Relaxed structures: Fd-3m LuRh2(110) on Fm-3m MgO(100)

2 cells of LuRh2(110) on 9 of MgO(100), with [1-12] along [011]; the film is strained by +4.0% and −1.9% in the plane and −0.4% along its normal. The learned potential PET-MAD placed the film on the substrate, for up to three pairs of terminations. DFT then relaxed up to 6 Å on each side of the interface, with the rest of the substrate held and the rest of the film rigid, and the same atoms of each slab alone.

The interface (20 Lu, 81 Mg, 81 O and 40 Rh atoms), relaxed in r2SCAN+rVV10:
222
Lattice="-8.8772 0 0 -2.9591 -8.8772 0 0 0 44.8" pbc="T T F"
O -10.359 -7.398 7.053
O -7.4 -7.398 7.053
O -4.441 -7.398 7.053
Mg -8.88 -5.918 7.068
Mg -5.921 -5.918 7.068
Mg -2.962 -5.918 7.068
O -7.4 -4.439 7.053
O -4.441 -4.439 7.053
O -1.482 -4.439 7.053
Mg -8.88 -2.959 7.068
Mg -5.921 -2.959 7.068
Mg -2.962 -2.959 7.068
O -7.4 -1.48 7.053
O -4.441 -1.48 7.053
O -1.482 -1.48 7.053
Mg -5.921 0 7.068
Mg -2.962 0 7.068
Mg -0.003 0 7.068
Mg -10.359 -7.398 9.157
Mg -7.4 -7.398 9.157
Mg -4.441 -7.398 9.157
O -8.88 -5.919 9.175
O -5.921 -5.919 9.175
O -2.962 -5.919 9.175
Mg -7.4 -4.439 9.157
Mg -4.441 -4.439 9.157
Mg -1.482 -4.439 9.157
O -8.88 -2.96 9.175
O -5.921 -2.96 9.175
O -2.962 -2.96 9.175
Mg -7.4 -1.48 9.157
Mg -4.441 -1.48 9.157
Mg -1.482 -1.48 9.157
O -5.921 -0.001 9.175
O -2.962 -0.001 9.175
O -0.003 -0.001 9.175
O -10.358 -7.398 11.269
O -7.4 -7.398 11.269
O -4.44 -7.398 11.269
Mg -8.879 -5.918 11.251
Mg -5.92 -5.918 11.251
Mg -2.961 -5.918 11.251
O -7.4 -4.439 11.269
O -4.44 -4.439 11.269
O -1.481 -4.439 11.269
Mg -8.879 -2.959 11.251
Mg -5.92 -2.959 11.251
Mg -2.961 -2.959 11.251
O -7.4 -1.48 11.269
O -4.44 -1.48 11.269
O -1.481 -1.48 11.269
Mg -5.92 0 11.251
Mg -2.961 0 11.251
Mg -0.002 0 11.251
Mg -10.357 -7.398 13.351
Mg -7.398 -7.398 13.351
Mg -4.439 -7.398 13.351
O -8.877 -5.918 13.351
O -5.918 -5.918 13.351
O -2.959 -5.918 13.351
Mg -7.398 -4.439 13.351
Mg -4.439 -4.439 13.351
Mg -1.48 -4.439 13.351
O -8.877 -2.959 13.351
O -5.918 -2.959 13.351
O -2.959 -2.959 13.351
Mg -7.398 -1.48 13.351
Mg -4.439 -1.48 13.351
Mg -1.48 -1.48 13.351
O -5.918 0 13.351
O -2.959 0 13.351
O 0 0 13.351
O -10.357 -7.398 15.444
O -7.398 -7.398 15.444
O -4.439 -7.398 15.444
Mg -8.877 -5.918 15.444
Mg -5.918 -5.918 15.444
Mg -2.959 -5.918 15.444
O -7.398 -4.439 15.444
O -4.439 -4.439 15.444
O -1.48 -4.439 15.444
Mg -8.877 -2.959 15.444
Mg -5.918 -2.959 15.444
Mg -2.959 -2.959 15.444
O -7.398 -1.48 15.444
O -4.439 -1.48 15.444
O -1.48 -1.48 15.444
Mg -5.918 0 15.444
Mg -2.959 0 15.444
Mg 0 0 15.444
Mg -10.357 -7.398 17.536
Mg -7.398 -7.398 17.536
Mg -4.439 -7.398 17.536
O -8.877 -5.918 17.536
O -5.918 -5.918 17.536
O -2.959 -5.918 17.536
Mg -7.398 -4.439 17.536
Mg -4.439 -4.439 17.536
Mg -1.48 -4.439 17.536
O -8.877 -2.959 17.536
O -5.918 -2.959 17.536
O -2.959 -2.959 17.536
Mg -7.398 -1.48 17.536
Mg -4.439 -1.48 17.536
Mg -1.48 -1.48 17.536
O -5.918 0 17.536
O -2.959 0 17.536
O 0 0 17.536
O -10.359 -7.389 19.63
O -7.399 -7.389 19.63
O -4.434 -7.388 19.632
Mg -8.882 -5.914 19.64
Mg -5.913 -5.907 19.638
Mg -2.959 -5.906 19.638
O -7.398 -4.439 19.642
O -4.431 -4.435 19.647
O -1.487 -4.442 19.647
Mg -8.883 -2.97 19.638
Mg -5.913 -2.963 19.64
Mg -2.959 -2.971 19.638
O -7.396 -1.488 19.63
O -4.436 -1.488 19.629
O -1.484 -1.488 19.631
Mg -5.918 0.001 19.625
Mg -2.959 0.001 19.627
Mg 0 0 19.628
O -11.817 -8.854 21.698
Mg -10.371 -7.39 21.704
Mg -7.382 -7.388 21.712
Mg -4.436 -7.386 21.711
O -5.899 -5.888 21.73
Mg -7.398 -4.439 21.743
O -8.897 -2.989 21.728
Mg -7.414 -1.488 21.71
Mg -4.424 -1.486 21.7
Mg -1.481 -1.49 21.71
O -5.918 0 21.702
O -2.978 -0.023 21.698
O -8.916 -5.94 21.774
O -2.938 -5.896 21.814
Mg -10.357 -4.452 21.787
Mg -4.438 -4.426 21.787
O -2.981 -2.98 21.813
O -5.879 -2.937 21.773
O -7.401 -7.453 23.723
O -4.428 -7.389 23.693
O -7.398 -4.439 23.74
O -1.49 -1.487 23.691
O -7.393 -1.425 23.719
Mg -5.918 -0.001 23.708
Mg -5.836 -8.798 23.827
Mg -0.081 -0.079 23.831
Mg -8.742 -5.971 23.949
Mg -5.961 -5.95 23.909
Mg -8.834 -2.927 23.904
Mg -6.054 -2.905 23.944
Mg -3.03 -6.022 23.997
Mg -2.89 -2.852 23.986
O -10.361 -4.541 24.131
O -4.434 -4.329 24.131
O -10.346 -7.495 24.178
O -4.448 -1.38 24.183
Lu -10.227 -4.694 26.342
Lu -4.566 -4.159 26.34
Lu -10.402 -8.056 26.375
Lu -4.389 -0.794 26.377
Rh -5.969 -6.759 26.503
Rh -7.396 -4.419 26.509
Rh -8.823 -2.079 26.485
Rh -4.439 -8.858 26.605
Rh -8.25 -6.713 27.447
Rh -3.578 -6.5 27.371
Rh -2.325 -2.34 27.381
Rh -6.552 -2.129 27.453
Rh -8.876 -8.858 28.919
Lu -5.93 -8.295 28.884
Rh -10.363 -6.617 28.906
Lu -5.96 -5.056 28.91
Rh -2.958 -4.421 28.916
Lu -8.83 -3.787 28.908
Rh -4.431 -2.225 28.9
Lu -8.863 -0.548 28.883
Rh -3.746 -6.682 30.054
Rh -8.112 -6.6 30.074
Rh -6.68 -2.241 30.075
Rh -2.17 -2.162 30.053
Rh -4.437 -8.86 31.41
Lu -10.36 -8.275 31.414
Rh -5.918 -6.64 31.412
Lu -10.35 -5.004 31.412
Rh -7.396 -4.421 31.41
Lu -4.442 -3.836 31.414
Rh -8.877 -2.202 31.412
Lu -4.432 -0.565 31.412
Rh -8.137 -6.638 32.712
Rh -3.699 -6.641 32.712
Rh -6.658 -2.203 32.712
Rh -2.219 -2.2 32.712
Rh -8.878 -8.86 34.014
Rh -10.356 -6.639 34.009
Rh -2.96 -4.421 34.014
Rh -4.438 -2.2 34.009
Lu -5.926 -8.278 34.071
Lu -5.908 -5.01 34.07
Lu -8.884 -3.839 34.071
Lu -8.867 -0.572 34.07
Rh -3.697 -6.653 35.285
Rh -8.138 -6.638 35.287
Rh -6.657 -2.215 35.285
Rh -2.22 -2.199 35.287
Rh -4.437 -8.864 36.533
Rh -7.396 -4.425 36.533
Rh -5.919 -6.647 36.617
Rh -8.878 -2.208 36.617
Lu -10.426 -8.343 36.772
Lu -10.287 -4.949 36.765
Lu -4.508 -3.905 36.772
Lu -4.369 -0.51 36.765
Rh -8.368 -6.778 37.774
Rh -3.468 -6.503 37.772
Rh -2.45 -2.339 37.774
Rh -6.427 -2.065 37.772

The strained slab of Fd-3m LuRh2(110) alone (20 Lu and 40 Rh atoms), relaxed in r2SCAN+rVV10:
60
Lattice="-8.8772 0 0 -2.9591 -8.8772 0 0 0 25.6" pbc="T T F"
Rh -5.913 -6.632 7.068
Rh -8.872 -2.193 7.068
Lu -10.459 -8.323 7.183
Lu -10.245 -4.941 7.183
Lu -4.54 -3.884 7.183
Lu -4.327 -0.502 7.183
Rh -4.433 -8.851 7.345
Rh -7.392 -4.412 7.345
Rh -8.185 -6.764 8.146
Rh -3.641 -6.498 8.146
Rh -2.267 -2.325 8.146
Rh -6.6 -2.06 8.146
Rh -8.871 -8.851 9.627
Lu -5.876 -8.219 9.628
Rh -10.351 -6.631 9.561
Lu -5.947 -5.044 9.629
Rh -2.953 -4.412 9.627
Lu -8.835 -3.781 9.628
Rh -4.433 -2.193 9.561
Lu -8.907 -0.605 9.629
Rh -3.715 -6.668 10.789
Rh -8.11 -6.595 10.788
Rh -6.674 -2.229 10.789
Rh -2.192 -2.156 10.788
Rh -4.433 -8.851 12.131
Lu -10.356 -8.266 12.136
Rh -5.913 -6.631 12.133
Lu -10.346 -4.995 12.134
Rh -7.392 -4.412 12.131
Lu -4.438 -3.827 12.136
Rh -8.872 -2.193 12.133
Lu -4.428 -0.556 12.134
Rh -8.132 -6.629 13.434
Rh -3.695 -6.632 13.434
Rh -6.654 -2.193 13.434
Rh -2.214 -2.19 13.434
Rh -8.873 -8.851 14.736
Rh -10.352 -6.63 14.731
Rh -2.955 -4.412 14.736
Rh -4.434 -2.191 14.731
Lu -5.921 -8.269 14.793
Lu -5.904 -5.001 14.792
Lu -8.88 -3.83 14.793
Lu -8.863 -0.562 14.792
Rh -8.133 -6.628 16.008
Rh -3.693 -6.644 16.006
Rh -6.652 -2.205 16.006
Rh -2.215 -2.189 16.008
Rh -4.432 -8.854 17.255
Rh -5.915 -6.638 17.339
Rh -7.391 -4.416 17.255
Rh -8.874 -2.199 17.339
Lu -10.422 -8.334 17.493
Lu -10.283 -4.94 17.486
Lu -4.503 -3.896 17.493
Lu -4.364 -0.501 17.486
Rh -8.364 -6.768 18.495
Rh -3.464 -6.494 18.494
Rh -2.446 -2.33 18.495
Rh -6.423 -2.055 18.494

The interface (20 Lu, 81 Mg, 81 O and 40 Rh atoms), relaxed in r2SCAN+rVV10:
222
Lattice="-8.8772 0 0 -2.9591 -8.8772 0 0 0 44.8" pbc="T T F"
O -10.359 -7.398 7.246
O -7.4 -7.398 7.246
O -4.441 -7.398 7.246
O -7.4 -4.439 7.246
O -4.441 -4.439 7.246
O -1.482 -4.439 7.246
O -7.4 -1.48 7.246
O -4.441 -1.48 7.246
O -1.482 -1.48 7.246
Mg -8.88 -5.918 7.262
Mg -5.921 -5.918 7.262
Mg -2.962 -5.918 7.262
Mg -8.88 -2.959 7.262
Mg -5.921 -2.959 7.262
Mg -2.962 -2.959 7.262
Mg -5.921 0 7.262
Mg -2.962 0 7.262
Mg -0.003 0 7.262
Mg -10.359 -7.398 9.35
Mg -7.4 -7.398 9.35
Mg -4.441 -7.398 9.35
O -8.88 -5.919 9.369
O -5.921 -5.919 9.369
O -2.962 -5.919 9.369
Mg -7.4 -4.439 9.35
Mg -4.441 -4.439 9.35
Mg -1.482 -4.439 9.35
O -8.88 -2.96 9.369
O -5.921 -2.96 9.369
O -2.962 -2.96 9.369
Mg -7.4 -1.48 9.35
Mg -4.441 -1.48 9.35
Mg -1.482 -1.48 9.35
O -5.921 -0.001 9.369
O -2.962 -0.001 9.369
O -0.003 -0.001 9.369
Mg -8.879 -5.918 11.445
Mg -5.92 -5.918 11.445
Mg -2.961 -5.918 11.445
Mg -8.879 -2.959 11.445
Mg -5.92 -2.959 11.445
Mg -2.961 -2.959 11.445
Mg -5.92 0 11.445
Mg -2.961 0 11.445
Mg -0.002 0 11.445
O -10.358 -7.398 11.462
O -7.4 -7.398 11.462
O -4.44 -7.398 11.462
O -7.4 -4.439 11.462
O -4.44 -4.439 11.462
O -1.481 -4.439 11.462
O -7.4 -1.48 11.462
O -4.44 -1.48 11.462
O -1.481 -1.48 11.462
Mg -10.357 -7.398 13.545
Mg -7.398 -7.398 13.545
Mg -4.439 -7.398 13.545
O -8.877 -5.918 13.545
O -5.918 -5.918 13.545
O -2.959 -5.918 13.545
Mg -7.398 -4.439 13.545
Mg -4.439 -4.439 13.545
Mg -1.48 -4.439 13.545
O -8.877 -2.959 13.545
O -5.918 -2.959 13.545
O -2.959 -2.959 13.545
Mg -7.398 -1.48 13.545
Mg -4.439 -1.48 13.545
Mg -1.48 -1.48 13.545
O -5.918 0 13.545
O -2.959 0 13.545
O 0 0 13.545
O -10.357 -7.398 15.637
O -7.398 -7.398 15.637
O -4.439 -7.398 15.637
Mg -8.877 -5.918 15.637
Mg -5.918 -5.918 15.637
Mg -2.959 -5.918 15.637
O -7.398 -4.439 15.637
O -4.439 -4.439 15.637
O -1.48 -4.439 15.637
Mg -8.877 -2.959 15.637
Mg -5.918 -2.959 15.637
Mg -2.959 -2.959 15.637
O -7.398 -1.48 15.637
O -4.439 -1.48 15.637
O -1.48 -1.48 15.637
Mg -5.918 0 15.637
Mg -2.959 0 15.637
Mg 0 0 15.637
Mg -10.357 -7.398 17.73
Mg -7.398 -7.398 17.73
Mg -4.439 -7.398 17.73
O -8.877 -5.918 17.73
O -5.918 -5.918 17.73
O -2.959 -5.918 17.73
Mg -7.398 -4.439 17.73
Mg -4.439 -4.439 17.73
Mg -1.48 -4.439 17.73
O -8.877 -2.959 17.73
O -5.918 -2.959 17.73
O -2.959 -2.959 17.73
Mg -7.398 -1.48 17.73
Mg -4.439 -1.48 17.73
Mg -1.48 -1.48 17.73
O -5.918 0 17.73
O -2.959 0 17.73
O 0 0 17.73
Mg -5.919 -8.875 19.829
Mg -2.958 -8.874 19.828
O -10.357 -7.395 19.828
O -7.395 -7.394 19.829
O -4.44 -7.394 19.829
Mg -8.877 -5.918 19.83
Mg -5.917 -5.916 19.83
Mg -2.959 -5.92 19.83
O -7.396 -4.441 19.828
O -4.437 -4.442 19.829
O -1.481 -4.442 19.829
Mg -8.878 -2.96 19.828
Mg -5.918 -2.962 19.828
Mg -2.957 -2.961 19.829
O -7.397 -1.48 19.826
O -4.439 -1.481 19.826
O -1.478 -1.477 19.826
Mg -5.917 0.001 19.828
O -5.915 -8.873 21.924
O -2.958 -8.86 21.928
Mg -10.347 -7.395 21.926
Mg -7.399 -7.393 21.934
Mg -4.446 -7.399 21.93
O -8.876 -5.918 21.935
Mg -10.354 -4.443 21.934
Mg -7.406 -4.441 21.926
Mg -4.429 -4.436 21.93
O -8.871 -2.958 21.916
O -5.918 -2.976 21.928
O -2.961 -2.963 21.924
Mg -7.397 -1.479 21.922
Mg -4.433 -1.485 21.921
Mg -1.484 -1.473 21.92
O -5.922 0 21.916
O -5.909 -5.904 21.95
O -2.967 -5.931 21.95
O -7.401 -7.389 23.982
O -10.352 -4.446 23.982
Mg -8.925 -2.931 24.012
Mg -5.915 -2.94 24.016
O -7.397 -1.479 24
O -4.449 -1.496 24.001
O -1.468 -1.462 23.999
Mg -8.879 -0.018 24.016
Mg -5.869 -0.027 24.012
O -10.357 -7.411 24.078
O -4.439 -7.396 24.074
Mg -8.876 -5.917 24.118
Mg -5.939 -5.941 24.064
Mg -2.936 -5.894 24.064
O -7.395 -4.424 24.078
O -4.436 -4.44 24.074
Mg -2.906 -2.918 24.062
Mg -3.01 -0.041 24.064
Rh -10.042 -7.929 26.223
Rh -4.78 -7.761 26.235
Rh -4.088 -4.071 26.235
Rh -7.703 -3.894 26.223
Rh -7.41 -8.124 27.222
Rh -1.458 -3.697 27.223
Lu -5.817 -2.057 27.282
Lu -8.961 -0.891 27.284
Lu -2.909 -6.398 27.512
Lu -5.959 -5.426 27.512
Rh -2.95 -1.47 27.457
Rh -8.871 -5.91 27.626
Rh -9.564 -8.217 28.735
Rh -8.179 -3.601 28.734
Rh -5.241 -8.166 28.758
Rh -3.626 -3.649 28.757
Lu -1.467 -2.032 29.898
Lu -4.44 -0.905 29.896
Rh -2.958 -8.156 29.956
Lu -7.426 -6.56 29.993
Rh -4.431 -5.909 30.049
Lu -10.318 -5.254 29.991
Rh -5.909 -3.668 29.956
Rh -7.39 -1.471 30.025
Rh -9.652 -8.129 31.329
Rh -5.151 -8.109 31.333
Rh -8.091 -3.687 31.328
Rh -3.715 -3.706 31.332
Rh -7.392 -8.127 32.553
Lu -2.948 -6.491 32.554
Rh -8.871 -5.909 32.551
Lu -5.917 -5.324 32.556
Rh -1.474 -3.689 32.553
Lu -5.907 -2.052 32.554
Rh -2.953 -1.47 32.551
Lu -8.876 -0.885 32.556
Rh -5.186 -8.159 33.91
Rh -9.597 -8.098 33.912
Rh -8.145 -3.72 33.91
Rh -3.679 -3.659 33.912
Rh -2.954 -8.136 35.139
Lu -7.417 -6.531 35.062
Rh -4.426 -5.912 35.092
Lu -10.322 -5.295 35.063
Rh -5.913 -3.697 35.139
Lu -1.499 -2.093 35.062
Rh -7.385 -1.473 35.092
Lu -4.403 -0.857 35.063
Rh -9.657 -8.237 36.558
Rh -5.128 -8.023 36.556
Rh -3.739 -3.798 36.558
Rh -8.087 -3.584 36.556
Rh -8.87 -5.912 37.44
Rh -2.951 -1.473 37.44
Lu -2.837 -6.436 37.546
Lu -6.032 -5.391 37.549
Lu -5.796 -1.997 37.546
Lu -8.992 -0.952 37.549
Rh -7.391 -8.132 37.581
Rh -1.473 -3.693 37.581

The strained slab of Fd-3m LuRh2(110) alone (20 Lu and 40 Rh atoms), relaxed in r2SCAN+rVV10:
60
Lattice="-8.8772 0 0 -2.9591 -8.8772 0 0 0 25.6" pbc="T T F"
Rh -9.839 -8.283 7.142
Rh -4.942 -7.96 7.142
Rh -3.921 -3.844 7.142
Rh -7.901 -3.521 7.142
Lu -2.892 -6.444 8.133
Lu -5.969 -5.363 8.133
Lu -5.851 -2.004 8.132
Lu -8.929 -0.925 8.131
Rh -7.391 -8.122 8.233
Rh -1.473 -3.684 8.233
Rh -8.869 -5.902 8.409
Rh -2.951 -1.464 8.409
Rh -9.591 -8.116 9.653
Rh -5.189 -8.127 9.652
Rh -8.148 -3.687 9.652
Rh -3.673 -3.677 9.653
Lu -7.383 -6.494 10.8
Lu -10.355 -5.309 10.799
Lu -1.464 -2.054 10.8
Lu -4.437 -0.872 10.799
Rh -2.952 -8.123 10.868
Rh -4.43 -5.902 10.899
Rh -5.911 -3.685 10.868
Rh -7.389 -1.463 10.899
Rh -9.613 -8.139 12.21
Rh -5.168 -8.102 12.21
Rh -8.127 -3.663 12.21
Rh -3.695 -3.7 12.21
Rh -7.39 -8.121 13.441
Lu -2.946 -6.484 13.442
Rh -8.869 -5.902 13.44
Lu -5.915 -5.317 13.444
Rh -1.472 -3.682 13.441
Lu -5.905 -2.046 13.442
Rh -2.951 -1.463 13.44
Lu -8.874 -0.878 13.444
Rh -5.185 -8.152 14.798
Rh -9.595 -8.091 14.8
Rh -8.144 -3.714 14.798
Rh -3.677 -3.652 14.8
Lu -7.415 -6.525 15.95
Lu -1.497 -2.086 15.95
Rh -2.952 -8.129 16.027
Rh -4.424 -5.905 15.98
Lu -10.32 -5.288 15.951
Rh -5.911 -3.69 16.027
Rh -7.383 -1.467 15.98
Lu -4.402 -0.85 15.951
Rh -9.656 -8.23 17.446
Rh -5.126 -8.016 17.444
Rh -3.737 -3.791 17.446
Rh -8.085 -3.578 17.444
Rh -8.868 -5.905 18.328
Rh -2.95 -1.466 18.328
Lu -2.835 -6.429 18.434
Lu -6.031 -5.384 18.437
Lu -5.794 -1.99 18.434
Lu -8.99 -0.945 18.437
Rh -7.389 -8.125 18.469
Rh -1.471 -3.686 18.469

The interface (20 Lu, 81 Mg, 81 O and 40 Rh atoms), relaxed in r2SCAN+rVV10:
222
Lattice="-8.8772 0 0 -2.9591 -8.8772 0 0 0 44.8" pbc="T T F"
O -10.359 -7.398 6.807
O -7.4 -7.398 6.807
O -4.441 -7.398 6.807
Mg -8.88 -5.918 6.823
Mg -5.921 -5.918 6.823
Mg -2.962 -5.918 6.823
O -7.4 -4.439 6.807
O -4.441 -4.439 6.807
O -1.482 -4.439 6.807
Mg -8.88 -2.959 6.823
Mg -5.921 -2.959 6.823
Mg -2.962 -2.959 6.823
O -7.4 -1.48 6.807
O -4.441 -1.48 6.807
O -1.482 -1.48 6.807
Mg -5.921 0 6.823
Mg -2.962 0 6.823
Mg -0.003 0 6.823
Mg -10.359 -7.398 8.911
Mg -7.4 -7.398 8.911
Mg -4.441 -7.398 8.911
O -8.88 -5.919 8.93
O -5.921 -5.919 8.93
O -2.962 -5.919 8.93
Mg -7.4 -4.439 8.911
Mg -4.441 -4.439 8.911
Mg -1.482 -4.439 8.911
O -8.88 -2.96 8.93
O -5.921 -2.96 8.93
O -2.962 -2.96 8.93
Mg -7.4 -1.48 8.911
Mg -4.441 -1.48 8.911
Mg -1.482 -1.48 8.911
O -5.921 -0.001 8.93
O -2.962 -0.001 8.93
O -0.003 -0.001 8.93
O -10.358 -7.398 11.023
O -7.4 -7.398 11.023
O -4.44 -7.398 11.023
Mg -8.879 -5.918 11.006
Mg -5.92 -5.918 11.006
Mg -2.961 -5.918 11.006
O -7.4 -4.439 11.023
O -4.44 -4.439 11.023
O -1.481 -4.439 11.023
Mg -8.879 -2.959 11.006
Mg -5.92 -2.959 11.006
Mg -2.961 -2.959 11.006
O -7.4 -1.48 11.023
O -4.44 -1.48 11.023
O -1.481 -1.48 11.023
Mg -5.92 0 11.006
Mg -2.961 0 11.006
Mg -0.002 0 11.006
Mg -10.357 -7.398 13.106
Mg -7.398 -7.398 13.106
Mg -4.439 -7.398 13.106
O -8.877 -5.918 13.106
O -5.918 -5.918 13.106
O -2.959 -5.918 13.106
Mg -7.398 -4.439 13.106
Mg -4.439 -4.439 13.106
Mg -1.48 -4.439 13.106
O -8.877 -2.959 13.106
O -5.918 -2.959 13.106
O -2.959 -2.959 13.106
Mg -7.398 -1.48 13.106
Mg -4.439 -1.48 13.106
Mg -1.48 -1.48 13.106
O -5.918 0 13.106
O -2.959 0 13.106
O 0 0 13.106
O -10.357 -7.398 15.198
O -7.398 -7.398 15.198
O -4.439 -7.398 15.198
Mg -8.877 -5.918 15.198
Mg -5.918 -5.918 15.198
Mg -2.959 -5.918 15.198
O -7.398 -4.439 15.198
O -4.439 -4.439 15.198
O -1.48 -4.439 15.198
Mg -8.877 -2.959 15.198
Mg -5.918 -2.959 15.198
Mg -2.959 -2.959 15.198
O -7.398 -1.48 15.198
O -4.439 -1.48 15.198
O -1.48 -1.48 15.198
Mg -5.918 0 15.198
Mg -2.959 0 15.198
Mg 0 0 15.198
Mg -10.357 -7.398 17.291
Mg -7.398 -7.398 17.291
Mg -4.439 -7.398 17.291
O -8.877 -5.918 17.291
O -5.918 -5.918 17.291
O -2.959 -5.918 17.291
Mg -7.398 -4.439 17.291
Mg -4.439 -4.439 17.291
Mg -1.48 -4.439 17.291
O -8.877 -2.959 17.291
O -5.918 -2.959 17.291
O -2.959 -2.959 17.291
Mg -7.398 -1.48 17.291
Mg -4.439 -1.48 17.291
Mg -1.48 -1.48 17.291
O -5.918 0 17.291
O -2.959 0 17.291
O 0 0 17.291
Mg -8.883 -8.874 19.395
Mg -5.916 -8.874 19.391
Mg -2.958 -8.87 19.396
O -10.362 -7.389 19.394
O -7.397 -7.389 19.385
O -4.433 -7.388 19.394
Mg -8.881 -5.92 19.39
Mg -5.912 -5.917 19.391
Mg -2.956 -5.923 19.391
O -7.397 -4.441 19.392
O -4.429 -4.442 19.387
O -1.484 -4.442 19.387
Mg -8.874 -2.964 19.39
Mg -5.917 -2.959 19.393
Mg -2.961 -2.962 19.384
O -7.4 -1.485 19.39
O -4.436 -1.485 19.389
O -1.482 -1.488 19.386
O -8.885 -8.864 21.468
O -2.961 -8.868 21.478
Mg -10.376 -7.408 21.529
Mg -7.386 -7.393 21.459
Mg -4.432 -7.387 21.523
O -8.905 -5.915 21.5
O -5.891 -5.897 21.5
Mg -10.351 -4.45 21.465
Mg -4.44 -4.452 21.468
Mg -7.378 -4.434 21.499
O -8.899 -2.983 21.496
O -5.891 -2.972 21.495
O -2.96 -3.009 21.52
Mg -7.407 -1.473 21.49
Mg -4.451 -1.473 21.49
Mg -1.471 -1.472 21.459
O -2.964 -0.005 21.462
O -2.943 -5.882 21.576
O -7.402 -7.409 23.474
O -7.373 -4.43 23.519
O -7.404 -1.454 23.524
O -1.495 -1.496 23.463
Mg -5.915 -8.844 23.58
O -4.446 -7.393 23.552
Mg -8.836 -5.927 23.558
Mg -2.985 -2.918 23.56
O -4.462 -1.475 23.554
Mg -5.914 -0.034 23.577
O -10.357 -7.449 23.713
Mg -5.909 -5.901 23.733
Mg -8.796 -2.932 23.653
Mg -5.992 -2.902 23.662
Mg -0.022 -0.022 23.676
Mg -2.961 -6.026 23.824
O -10.272 -4.515 23.986
O -4.393 -4.369 23.993
Rh -7.614 -7.147 25.584
Rh -1.82 -1.74 25.552
Lu -4.247 -3.962 26.197
Lu -9.866 -4.474 26.258
Lu -9.934 -7.965 26.587
Rh -8.326 -1.982 26.607
Rh -6.951 -4.266 26.69
Lu -3.933 -0.549 26.748
Rh -5.398 -6.508 26.767
Rh -3.854 -8.589 26.96
Rh -2.989 -6.143 27.514
Rh -6.11 -2.05 27.789
Rh -7.652 -6.393 27.981
Rh -1.605 -2.088 27.995
Lu -5.336 -4.782 29.112
Lu -8.362 -3.698 29.113
Rh -8.378 -8.693 29.198
Lu -5.39 -8.051 29.227
Rh -9.889 -6.493 29.168
Rh -2.413 -4.22 29.212
Rh -3.904 -2.045 29.175
Lu -8.323 -0.417 29.181
Rh -3.201 -6.441 30.445
Rh -6.157 -2.051 30.44
Rh -7.645 -6.468 30.468
Rh -1.719 -2.003 30.495
Rh -3.943 -8.684 31.741
Lu -9.866 -8.099 31.745
Rh -5.423 -6.464 31.743
Lu -9.856 -4.828 31.743
Rh -6.902 -4.245 31.741
Lu -3.948 -3.66 31.745
Rh -8.382 -2.026 31.743
Lu -3.938 -0.389 31.743
Rh -7.66 -6.471 32.999
Rh -1.742 -2.032 32.999
Rh -3.216 -6.485 33.108
Rh -6.176 -2.046 33.108
Rh -8.373 -8.682 34.329
Lu -5.399 -8.093 34.327
Rh -9.853 -6.432 34.347
Lu -5.409 -4.841 34.319
Rh -2.454 -4.244 34.329
Lu -8.358 -3.654 34.327
Rh -3.935 -1.994 34.347
Lu -8.368 -0.403 34.319
Rh -7.584 -6.473 35.534
Rh -1.666 -2.034 35.534
Rh -3.148 -6.394 35.777
Rh -6.107 -1.956 35.777
Rh -3.936 -8.702 36.735
Rh -6.895 -4.263 36.735
Rh -5.426 -6.483 36.84
Rh -8.385 -2.045 36.84
Lu -9.897 -8.085 36.857
Lu -3.979 -3.647 36.857
Lu -9.706 -4.704 36.989
Lu -3.788 -0.266 36.989
Rh -7.9 -6.646 38.02
Rh -1.982 -2.208 38.02

The strained slab of Fd-3m LuRh2(110) alone (20 Lu and 40 Rh atoms), relaxed in r2SCAN+rVV10:
60
Lattice="-8.8772 0 0 -2.9591 -8.8772 0 0 0 25.6" pbc="T T F"
Rh -7.9 -6.681 6.529
Rh -1.982 -2.242 6.529
Lu -9.693 -4.729 7.589
Lu -3.774 -0.291 7.588
Lu -9.859 -8.085 7.74
Rh -5.43 -6.501 7.703
Lu -3.941 -3.647 7.74
Rh -8.389 -2.062 7.702
Rh -3.916 -8.705 7.893
Rh -6.875 -4.267 7.893
Rh -3.154 -6.392 8.842
Rh -6.113 -1.954 8.842
Rh -7.584 -6.516 9.03
Rh -1.666 -2.078 9.03
Lu -5.378 -8.101 10.232
Rh -9.838 -6.444 10.215
Lu -5.388 -4.863 10.229
Lu -8.337 -3.662 10.232
Rh -3.92 -2.005 10.215
Lu -8.347 -0.425 10.229
Rh -8.357 -8.688 10.277
Rh -2.438 -4.249 10.277
Rh -7.607 -6.454 11.527
Rh -3.189 -6.488 11.498
Rh -6.148 -2.05 11.498
Rh -1.689 -2.016 11.527
Rh -3.925 -8.692 12.807
Lu -9.848 -8.107 12.812
Rh -5.405 -6.473 12.809
Lu -9.838 -4.836 12.809
Rh -6.884 -4.253 12.807
Lu -3.93 -3.668 12.812
Rh -8.364 -2.034 12.809
Lu -3.92 -0.397 12.809
Rh -7.642 -6.479 14.065
Rh -1.724 -2.041 14.065
Rh -3.199 -6.493 14.174
Rh -6.158 -2.054 14.174
Rh -8.355 -8.691 15.395
Lu -5.381 -8.101 15.394
Rh -9.835 -6.44 15.413
Lu -5.392 -4.849 15.385
Rh -2.437 -4.252 15.395
Lu -8.34 -3.663 15.394
Rh -3.917 -2.002 15.413
Lu -8.351 -0.411 15.385
Rh -7.566 -6.481 16.601
Rh -1.648 -2.043 16.601
Rh -3.131 -6.403 16.843
Rh -6.09 -1.964 16.843
Rh -3.918 -8.71 17.801
Rh -6.877 -4.271 17.801
Lu -9.879 -8.094 17.924
Rh -5.409 -6.492 17.907
Lu -3.961 -3.655 17.924
Rh -8.368 -2.053 17.907
Lu -9.689 -4.712 18.056
Lu -3.771 -0.274 18.056
Rh -7.882 -6.655 19.087
Rh -1.964 -2.216 19.087
